Relaxed structures from a DFT study of interstitial H near the interface of monoclinic HfO2(001) on amorphous SiO2

They can include metastable forms and reference structures, such as a clean host or a free molecule. Learned potentials proposed many of the starting structures, and made any amorphous part.

A periodic cell (HHf100O356Si78, charge +1), relaxed in HSE06:
535
Lattice="11.5873 11.5557 0 -11.3424 11.5557 0 0 0 26.6217" pbc="T T T"
O -0.974 1.834 0.11
O 0.525 4.082 0.051
O 2.875 8.645 0.084
O -3.527 8.841 0.104
O 7.942 8.839 0.109
O -8.016 11.327 0.095
O 3.446 11.326 0.085
O -0.85 13.39 0.104
O 0.648 15.639 0.053
O 3.001 20.203 0.09
O 1.181 6.736 0.212
O 1.305 18.296 0.218
O -5.192 15.71 0.312
O 6.278 15.709 0.316
O -1.833 5.297 0.526
O 0.586 9.307 0.505
O -8.562 13.856 0.517
O 2.904 13.855 0.516
O -1.707 16.856 0.529
O 0.712 20.866 0.512
O -3.889 11.818 0.62
O 7.573 11.813 0.64
Hf -5.777 11.408 0.667
Hf 5.681 11.405 0.674
O -6.008 7.019 0.754
O 5.461 7.019 0.75
Hf 3.551 6.786 0.932
Hf 3.671 18.343 0.938
Hf -1.47 9.018 0.967
Hf -1.343 20.573 0.973
Hf 0.782 2.238 1.217
Hf 0.903 13.792 1.216
Hf -3.59 16.048 1.247
Hf -3.708 4.491 1.254
Hf -2.221 12.349 1.402
Hf 9.244 12.346 1.413
Hf -6.623 14.753 1.389
Hf 4.843 14.753 1.387
Hf -9.059 10.1 1.548
Hf 2.396 10.102 1.54
Hf 0.126 5.591 1.579
Hf 0.248 17.146 1.583
Hf -4.647 8.001 1.672
Hf 6.823 7.993 1.673
O 3.612 4.912 1.761
O -10.152 11.872 1.778
O 1.309 11.872 1.774
O -3.036 14.246 1.814
O 8.429 14.243 1.829
O 3.735 16.467 1.762
O -5.622 9.735 1.885
O 5.847 9.727 1.883
O -0.839 7.357 2.007
O -0.715 18.914 2.013
O -1.341 10.695 2.398
O 10.125 10.693 2.411
O -5.877 13.011 2.365
O 5.589 13.014 2.367
O 0.904 3.782 2.541
O -3.725 6.173 2.464
O 1.027 15.336 2.542
O -3.598 17.726 2.467
O -8.186 8.359 2.569
O 3.277 8.358 2.56
O -0.643 1.75 2.741
O -2.853 8.673 2.717
O 8.613 8.674 2.731
O -0.524 13.306 2.736
O 1.663 6.271 2.828
O -7.618 10.966 2.789
O 3.853 10.968 2.765
O -5.041 15.581 2.828
O 6.425 15.581 2.834
O 1.786 17.83 2.833
O -1.149 5.117 3.226
O -7.803 14.414 3.228
O 3.66 14.415 3.226
O -1.018 16.677 3.232
O 1.246 9.74 3.267
O -3.201 12.118 3.282
O 8.269 12.115 3.304
O 1.366 21.296 3.271
O -5.581 7.585 3.491
O 5.882 7.581 3.486
Hf -11.123 11.558 3.641
Hf 0.33 11.557 3.646
Hf 2.619 4.625 3.692
Hf -1.978 6.973 3.704
Hf 4.82 9.341 3.725
Hf -6.635 9.353 3.744
Hf 7.265 13.85 3.687
Hf -4.199 13.85 3.683
Hf 2.741 16.181 3.691
Hf -1.848 18.526 3.712
Hf -7.37 12.614 4.024
Hf 4.081 12.612 4.012
Hf -0.609 3.364 4.147
Hf 1.758 7.932 4.125
Hf -2.804 10.306 4.094
Hf 8.662 10.298 4.108
Hf 1.886 19.491 4.132
Hf -5.154 5.697 4.173
Hf -0.486 14.911 4.152
Hf -5.028 17.248 4.175
O 6.647 10.032 4.449
O -9.409 12.356 4.409
O 2.053 12.351 4.402
O -2.608 3.032 4.521
O 4.32 5.393 4.483
O -4.816 10.038 4.455
O -2.488 14.599 4.506
O 4.442 16.948 4.483
O -0.247 7.558 4.567
O -0.122 19.125 4.579
O -0.925 10.554 5.044
O -5.483 12.879 5.035
O 5.975 12.863 5.034
O 1.3 3.638 5.1
O -3.252 5.927 5.119
O 10.546 10.57 5.06
O 1.43 15.194 5.101
O -3.128 17.497 5.122
O 3.634 8.247 5.154
O -7.831 8.256 5.163
O -0.314 1.471 5.336
O 4.352 10.716 5.324
O -0.192 13.024 5.335
O 2.063 6.074 5.416
O -2.519 8.385 5.369
O -7.093 10.725 5.35
O -4.737 15.341 5.388
O 6.728 15.324 5.393
O 2.19 17.635 5.418
O -2.387 19.951 5.387
O 1.355 8.968 5.917
O -3.188 11.303 5.921
O -7.747 13.604 5.903
O 3.718 13.593 5.9
O 1.476 20.539 5.926
O -0.969 4.382 5.958
O 8.275 11.291 5.963
O -0.842 15.941 5.955
O -5.51 6.595 6.053
O 5.955 6.604 6.052
Hf 6.235 10.97 6.248
Hf 1.605 1.746 6.276
Hf -2.979 4.062 6.342
Hf -0.619 8.621 6.339
Hf -5.186 10.968 6.289
Hf 1.712 13.289 6.278
Hf -2.859 15.611 6.343
Hf 3.926 6.359 6.371
Hf 4.051 17.916 6.376
Hf -0.488 20.176 6.355
Hf 3.094 9.649 6.738
Hf -8.361 9.659 6.745
Hf -1.442 11.974 6.707
Hf 10.056 11.991 6.668
Hf -6.021 14.313 6.717
Hf 5.427 14.307 6.708
Hf 0.772 5.066 6.789
Hf -3.767 7.356 6.788
Hf 0.907 16.609 6.777
Hf -3.646 18.907 6.791
O -9.35 11.448 7.04
O 2.131 11.441 7.034
O 4.364 4.536 7.14
O -4.756 9.131 7.099
O 6.726 9.148 7.102
O -2.373 13.793 7.131
O 4.482 16.084 7.135
O -0.152 6.855 7.236
O 9.078 13.78 7.161
O -0.016 18.403 7.235
O -0.588 10.278 7.642
O 1.64 3.345 7.715
O -5.136 12.608 7.658
O 6.356 12.595 7.662
O 1.783 14.902 7.711
O -0.524 21.851 7.687
O -2.899 5.663 7.772
O -7.472 7.964 7.769
O 4.007 7.962 7.765
O -2.772 17.206 7.771
O -6.689 10.527 7.931
O 4.78 10.528 7.913
O 0.227 12.842 7.946
O 0.062 1.279 7.955
O 2.448 5.915 8.039
O -2.112 8.195 8.03
O -4.322 15.182 7.994
O 7.132 15.21 8.004
O 2.575 17.467 8.046
O -1.974 19.716 8.043
H 7.989 11.185 8.203
O 2.008 9.297 8.504
O -2.516 11.639 8.516
O 8.807 11.574 8.53
O -7.061 13.993 8.536
O 4.423 13.989 8.54
O 2.122 20.859 8.514
O -0.318 4.702 8.619
O -0.181 16.243 8.606
O 6.677 7.047 8.684
O -4.801 7.055 8.678
Hf -5.801 8.823 8.938
Hf 5.669 8.812 8.928
Hf -10.372 11.119 8.878
Hf 1.087 11.108 8.87
Hf -3.429 13.429 8.9
Hf 7.981 13.549 8.93
Hf 3.327 4.21 8.973
Hf 3.449 15.763 8.976
Hf -1.232 6.515 9.066
Hf -1.091 18.02 9.053
Hf -6.638 12.161 9.283
Hf 4.821 12.151 9.287
Hf 0.155 2.893 9.375
Hf -2.087 9.834 9.357
Hf 0.291 14.433 9.376
Hf -4.239 16.762 9.438
Hf -4.371 5.253 9.455
Hf 2.493 7.553 9.455
Hf 9.451 9.667 9.476
Hf 2.617 19.107 9.456
O -4.075 9.546 9.726
O 7.414 9.568 9.699
O -8.641 11.835 9.651
O 2.83 11.815 9.658
O -1.85 2.411 9.868
O 0.531 7.098 9.923
O -1.701 13.994 9.867
O -6.244 16.455 9.858
O 5.214 16.461 9.861
O 0.648 18.649 9.938
O -0.207 10.133 10.199
O -0.037 21.68 10.235
O 2.014 3.187 10.302
O -4.755 12.406 10.253
O 6.723 12.425 10.25
O 2.151 14.732 10.306
O -2.498 5.376 10.398
O -7.036 7.743 10.39
O 4.434 7.746 10.387
O -2.372 16.943 10.403
O -6.328 10.236 10.512
O 5.159 10.234 10.503
O 0.591 12.545 10.545
O -3.998 14.853 10.531
O 7.445 14.878 10.542
O 0.46 0.994 10.556
O 2.84 5.603 10.636
O 2.956 17.159 10.647
O -1.769 7.915 10.727
O -1.638 19.498 10.718
O 2.119 8.827 11.106
O 9 10.929 11.142
O -2.493 10.953 11.135
O -7.025 13.182 11.063
O 4.444 13.168 11.068
O 2.246 20.36 11.124
O -0.22 3.858 11.25
O -0.085 15.425 11.248
O -4.749 6.13 11.508
Hf -9.017 12.769 11.525
Hf 2.444 12.758 11.53
O -4.625 17.666 11.524
Hf -2.246 3.632 11.596
Hf 4.71 5.92 11.631
Hf -4.401 10.465 11.601
Hf 7.075 10.465 11.599
Hf -2.121 15.172 11.588
Hf 4.829 17.481 11.636
Hf 0.119 8.245 11.71
Hf 0.277 19.79 11.741
Hf -0.707 11.527 11.832
Hf -5.212 13.759 11.795
Hf 6.246 13.751 11.811
Hf -7.595 9.457 11.905
Hf 3.866 9.456 11.891
Hf 10.775 11.528 11.863
Hf 1.553 4.593 12.031
Hf 1.68 16.138 12.038
O 7.53 8.752 12.344
O -8.454 11.126 12.314
O 3.031 11.128 12.33
Hf -3.051 7.042 12.395
O -3.946 8.764 12.373
Hf -2.943 18.567 12.413
O -6.333 15.418 12.489
O 5.135 15.412 12.495
O 1.464 6.866 12.573
O 1.594 18.417 12.613
O -0.451 9.83 12.705
O -0.32 21.371 12.721
O 2.543 2.893 12.842
O -1.707 13.205 12.792
O 9.767 13.198 12.805
O 2.669 14.439 12.845
O -4.138 12.227 12.876
O 7.338 12.222 12.874
O -7.444 7.687 12.999
O 4.009 7.696 12.991
O -3.728 14.623 13.038
O 7.744 14.618 13.04
O -2.122 4.943 13.09
O -6.015 10.512 13.086
O 5.467 10.509 13.077
O 0.823 12.201 13.144
O -2.001 16.486 13.093
O -0.98 7.065 13.172
O -10.638 12.201 13.171
O -0.863 18.602 13.163
O 3.282 5.382 13.273
O 3.416 16.929 13.286
Si -7.346 14.669 13.544
Si 4.119 14.665 13.55
O 0.463 4.771 13.643
Si 2.717 6.877 13.591
O -6.56 13.162 13.589
O 4.913 13.157 13.594
Si -3.094 13.258 13.645
Si 2.859 18.424 13.615
Si 8.378 13.254 13.65
O 0.589 16.311 13.652
Si -0.882 5.579 13.94
Si -0.758 17.116 13.939
Si -6.307 11.618 14.235
Si 5.162 11.606 14.232
O 1.604 9.82 14.264
O 1.74 21.377 14.282
O -3.385 6.934 14.367
O -3.284 18.477 14.371
Si -10.628 11.278 14.489
Si 0.831 11.28 14.465
O 2.306 7.407 15.063
O -0.675 11.019 15.051
O 10.793 11.007 15.065
O -7.549 11.082 15.07
O 3.925 11.055 15.065
O -7.451 15.064 15.06
O 4.007 15.05 15.067
O 2.457 18.964 15.085
O -3.141 13.236 15.266
O 8.321 13.234 15.27
O -5.203 11.812 15.381
O 6.265 11.806 15.38
O -1.055 5.375 15.536
Si 1.619 8.801 15.537
O -0.935 16.925 15.537
O -2.492 9.106 15.561
O 8.991 9.079 15.55
Si 1.762 20.357 15.555
O -9.833 11.958 15.744
O 1.641 11.962 15.71
Si -3.229 7.662 15.78
Si -3.11 19.205 15.786
O 0.076 8.652 15.963
Si -1.106 9.776 16.012
O 0.218 20.201 15.976
Si -0.976 21.313 16.018
Si -4.449 12.947 16.234
Si 7.012 12.942 16.237
Si -8.553 11.136 16.317
Si 2.906 11.129 16.299
O -4.686 7.857 16.422
O 6.779 7.863 16.426
O -5.337 14.302 16.428
O 6.121 14.295 16.433
Si -6.73 15.144 16.49
Si 4.727 15.136 16.497
O -8.981 9.604 16.69
O 2.465 9.601 16.674
O 4.776 5.166 16.767
O 4.89 16.715 16.769
O -2.424 6.885 16.981
O -2.313 18.42 16.984
Si -1.202 5.839 17.077
Si -1.083 17.381 17.079
O -1.225 10.336 17.503
O 10.224 10.306 17.511
O -7.796 14.534 17.525
O 3.66 14.528 17.531
O 0.165 6.55 17.563
O -7.915 11.892 17.576
O 3.541 11.886 17.559
O 0.28 18.099 17.567
O -6.884 7.707 17.654
O 4.583 7.711 17.66
O -4.138 12.335 17.694
O 7.326 12.335 17.697
Si -5.376 8.316 17.79
Si 6.09 8.318 17.796
Si 4.208 6.151 17.928
O -5.143 9.902 17.875
O 6.329 9.903 17.883
Si 4.327 17.705 17.927
O 2.631 5.995 18.126
O 2.749 17.554 18.127
O -1.441 4.674 18.219
O -1.318 16.218 18.222
Si 3.203 13.245 18.381
Si -8.253 13.259 18.385
O 1.516 1.72 18.704
Si -4.429 11.086 18.715
Si 7.038 11.088 18.723
O 1.629 13.256 18.702
Si 1.209 6.363 18.774
Si 1.327 17.918 18.776
Si -1.397 10.59 19.074
Si 10.069 10.59 19.077
O 4.989 5.657 19.25
O -4.807 7.694 19.187
O 6.663 7.692 19.19
O 5.107 17.213 19.249
O -2.993 10.695 19.37
O 8.475 10.707 19.381
O 10.879 11.934 19.43
O -0.598 11.932 19.456
O 1.332 7.715 19.627
O 1.444 19.272 19.627
Si -0.748 4.376 19.688
O 0.66 5.177 19.722
O -7.356 13.295 19.708
O 4.099 13.276 19.703
Si -0.623 15.928 19.693
O 0.782 16.732 19.726
Si 0.395 1.47 19.85
O -0.712 9.384 19.914
O -5.511 11.393 19.87
O 5.956 11.39 19.877
Si 0.516 13.019 19.858
O -0.591 20.949 19.931
O -0.439 2.832 19.996
O -0.311 14.386 20.004
Si -5.32 6.431 20.052
Si 6.148 6.428 20.054
O -4.082 5.45 20.322
O -3.957 17.003 20.325
Si 0.73 8.915 20.493
O -9.638 10.118 20.459
O 1.824 10.12 20.457
Si 0.852 20.472 20.5
Si -6.515 12.342 20.694
Si 4.946 12.337 20.696
O -1.669 4.86 20.928
O -1.544 16.415 20.932
O -10.154 12.55 21.201
O 1.316 12.55 21.207
O -6.004 6.823 21.477
O 5.465 6.82 21.479
O -5.499 13.263 21.53
O 5.958 13.268 21.527
Si -3.136 5.01 21.552
Si -9.261 11.232 21.586
Si 2.204 11.229 21.589
O -7.658 11.543 21.556
O 3.808 11.536 21.562
Si -3.011 16.564 21.556
O 0.547 8.476 22.046
O -6.109 15.748 21.989
O 5.351 15.751 21.988
O 7.874 15.148 22.148
O 0.675 20.032 22.053
O -3.587 15.146 22.153
Si -5.087 14.555 22.379
Si 6.374 14.558 22.377
Si 5.035 5.698 22.561
Si 5.155 17.256 22.56
O -3.17 6.187 22.688
O -3.047 17.742 22.692
O -9.745 10.604 23.023
O 1.719 10.598 23.023
O 3.541 5.817 23.097
O 3.662 17.375 23.101
Si 0.747 9.325 23.404
Si 0.874 20.885 23.409
O -5.468 5.843 23.85
O -5.28 14.036 23.911
O 6.185 14.038 23.909
O -5.345 17.396 23.853
Si -4.072 6.607 23.983
O -0.685 9.807 23.953
Si -3.949 18.161 23.987
O -0.559 21.364 23.96
O -4.345 8.17 24.248
O 7.12 8.168 24.254
O 10.256 12.25 24.337
O -1.206 12.251 24.331
O -0.234 2.98 24.419
O 1.703 4.673 24.36
O -0.113 14.54 24.417
O 1.829 16.226 24.364
O -3.182 10.411 24.492
O 8.286 10.407 24.498
Si 3.213 5.169 24.551
O 1.331 8.396 24.591
O -7.813 12.986 24.591
O 3.654 12.992 24.588
Si 3.338 16.727 24.556
O 1.46 19.959 24.597
O -0.759 5.495 24.76
Si -1.655 10.761 24.797
Si 9.812 10.76 24.805
O -0.632 17.055 24.762
Si -6.537 13.987 24.901
Si 4.931 13.989 24.901
O -7.209 15.442 24.935
O 4.261 15.446 24.941
Si 0.328 4.354 25.063
Si 0.452 15.911 25.064
Si -0.375 1.61 25.212
Si -0.251 13.167 25.206
O -3.323 6.028 25.302
Si -4.188 9.413 25.287
Si 7.279 9.411 25.293
O -3.198 17.583 25.306
O 3.443 6.216 25.7
O -5.517 10.198 25.711
O 5.951 10.199 25.717
O -10.214 12.639 25.686
O 1.252 12.642 25.679
O 3.565 17.775 25.705
Si -1.786 6.208 25.774
Si -1.659 17.766 25.777
O -1.324 7.711 26.014
Si -8.577 12.654 25.983
Si 2.888 12.656 25.978
O -1.198 19.27 26.018
Si 1.378 8.213 26.187
Si 1.503 19.772 26.192
O -1.495 10.761 26.417
O 9.971 10.762 26.425
O -6.138 13.384 26.373
O 5.33 13.384 26.373
